Relaxed point defects in Cd2LiIn5Te4As4 (P-421m)

Each is one defect in a periodic cell, named by the atoms that it adds and removes. Nearby atoms may have rearranged, and its site needn't be the most stable one. Unless it was free, the lattice is the bulk crystal's, which may come from another functional.

One Cd vacancy (As32Cd15In40Li8Te32), relaxed in r2SCAN:
127
Lattice="12.5006 0 0 0 12.5006 0 0 0 25.5021" pbc="T T T"
Cd 0.114 0.086 0.063
Cd 3.04 3.011 0.063
Cd 9.461 3.24 0.063
Cd 12.386 6.165 0.063
Te 7.757 1.666 1.657
Te 4.744 4.585 1.657
Te 1.46 7.869 1.657
Te 7.687 7.939 1.675
Te 4.814 10.812 1.675
Te 11.041 10.882 1.657
Te 1.505 1.62 1.95
Te 10.996 4.63 1.95
Cd 3.129 6.254 3.134
Cd 9.372 12.497 3.134
Cd 9.284 6.342 3.229
Cd 3.217 12.409 3.229
Li 6.25 3.125 3.329
Li 0 9.375 3.329
Li 6.25 9.375 3.394
Li 0 3.125 3.524
Te 4.739 1.582 5.072
Te 10.928 1.553 5.082
Te 1.572 4.697 5.082
Te 7.762 4.669 5.072
Te 4.699 7.824 5.057
Te 10.957 7.864 5.072
Te 1.544 10.887 5.072
Te 7.802 10.927 5.057
In 6.267 0 6.812
In 3.136 3.121 6.801
In 9.365 3.129 6.801
In 6.233 6.25 6.812
In 12.497 6.261 6.801
In 3.125 9.359 6.812
In 9.376 9.392 6.812
In 0.004 12.49 6.801
As 1.563 1.562 8.278
As 7.814 1.569 8.3
As 4.686 4.681 8.3
As 10.937 4.688 8.278
As 1.556 7.811 8.3
As 7.807 7.819 8.281
As 4.694 10.932 8.281
As 10.945 10.94 8.3
In 9.383 0.008 9.787
In 0 3.125 9.775
In 6.25 3.125 9.795
In 3.117 6.242 9.787
In 9.373 6.253 9.772
In 0 9.375 9.795
In 6.25 9.375 9.785
In 3.128 12.498 9.772
As 4.683 1.558 11.267
As 10.944 1.569 11.272
As 1.556 4.681 11.272
As 7.817 4.692 11.267
As 4.685 7.81 11.262
As 10.934 7.808 11.267
As 1.567 10.942 11.267
As 7.816 10.941 11.262
In 0.007 0.004 12.764
In 6.253 0 12.757
In 3.121 3.118 12.764
In 9.38 3.132 12.764
In 12.494 6.246 12.764
In 6.248 6.251 12.757
In 3.125 9.373 12.757
In 9.375 9.378 12.757
As 7.813 1.565 14.24
As 4.688 4.685 14.24
As 1.56 7.813 14.24
As 7.806 7.82 14.239
As 4.695 10.931 14.239
As 10.94 10.938 14.24
As 1.565 1.56 14.258
As 10.936 4.69 14.258
In 9.385 0.01 15.729
In 6.25 3.125 15.735
In 3.115 6.24 15.729
In 9.363 6.262 15.733
In 0 9.375 15.735
In 6.25 9.375 15.744
In 3.137 12.489 15.733
In 0 3.125 15.755
As 4.696 1.553 17.219
As 10.931 1.556 17.226
As 1.569 4.694 17.226
As 7.805 4.697 17.219
As 4.68 7.806 17.223
As 10.928 7.821 17.219
As 1.572 10.93 17.219
As 7.82 10.945 17.223
In 0.068 0.047 18.713
In 6.259 0 18.715
In 3.079 3.057 18.713
In 9.422 3.194 18.713
In 6.242 6.25 18.715
In 12.432 6.204 18.713
In 3.125 9.367 18.715
In 9.376 9.384 18.715
Te 7.842 1.584 20.423
Te 4.658 4.666 20.423
Te 1.541 7.784 20.423
Te 7.842 7.783 20.449
Te 4.658 10.968 20.449
Te 10.96 10.967 20.423
Te 1.443 1.682 20.462
Te 11.058 4.568 20.462
Li 3.036 0.089 21.99
Li 9.517 0.142 22.035
Li 2.983 6.109 22.035
Li 9.465 6.161 21.99
Cd 6.25 3.125 22.347
Cd 0 9.375 22.347
Cd 6.25 9.375 22.319
Te 4.543 1.475 23.738
Te 7.958 4.776 23.738
Te 4.527 7.652 23.685
Te 10.85 7.668 23.738
Te 1.65 11.083 23.738
Te 7.974 11.099 23.685
Te 11.51 2.134 23.848
Te 0.991 4.116 23.848
Cd 6.252 0.011 25.436
Cd 6.249 6.239 25.436
Cd 3.114 9.374 25.436
Cd 9.387 9.377 25.436
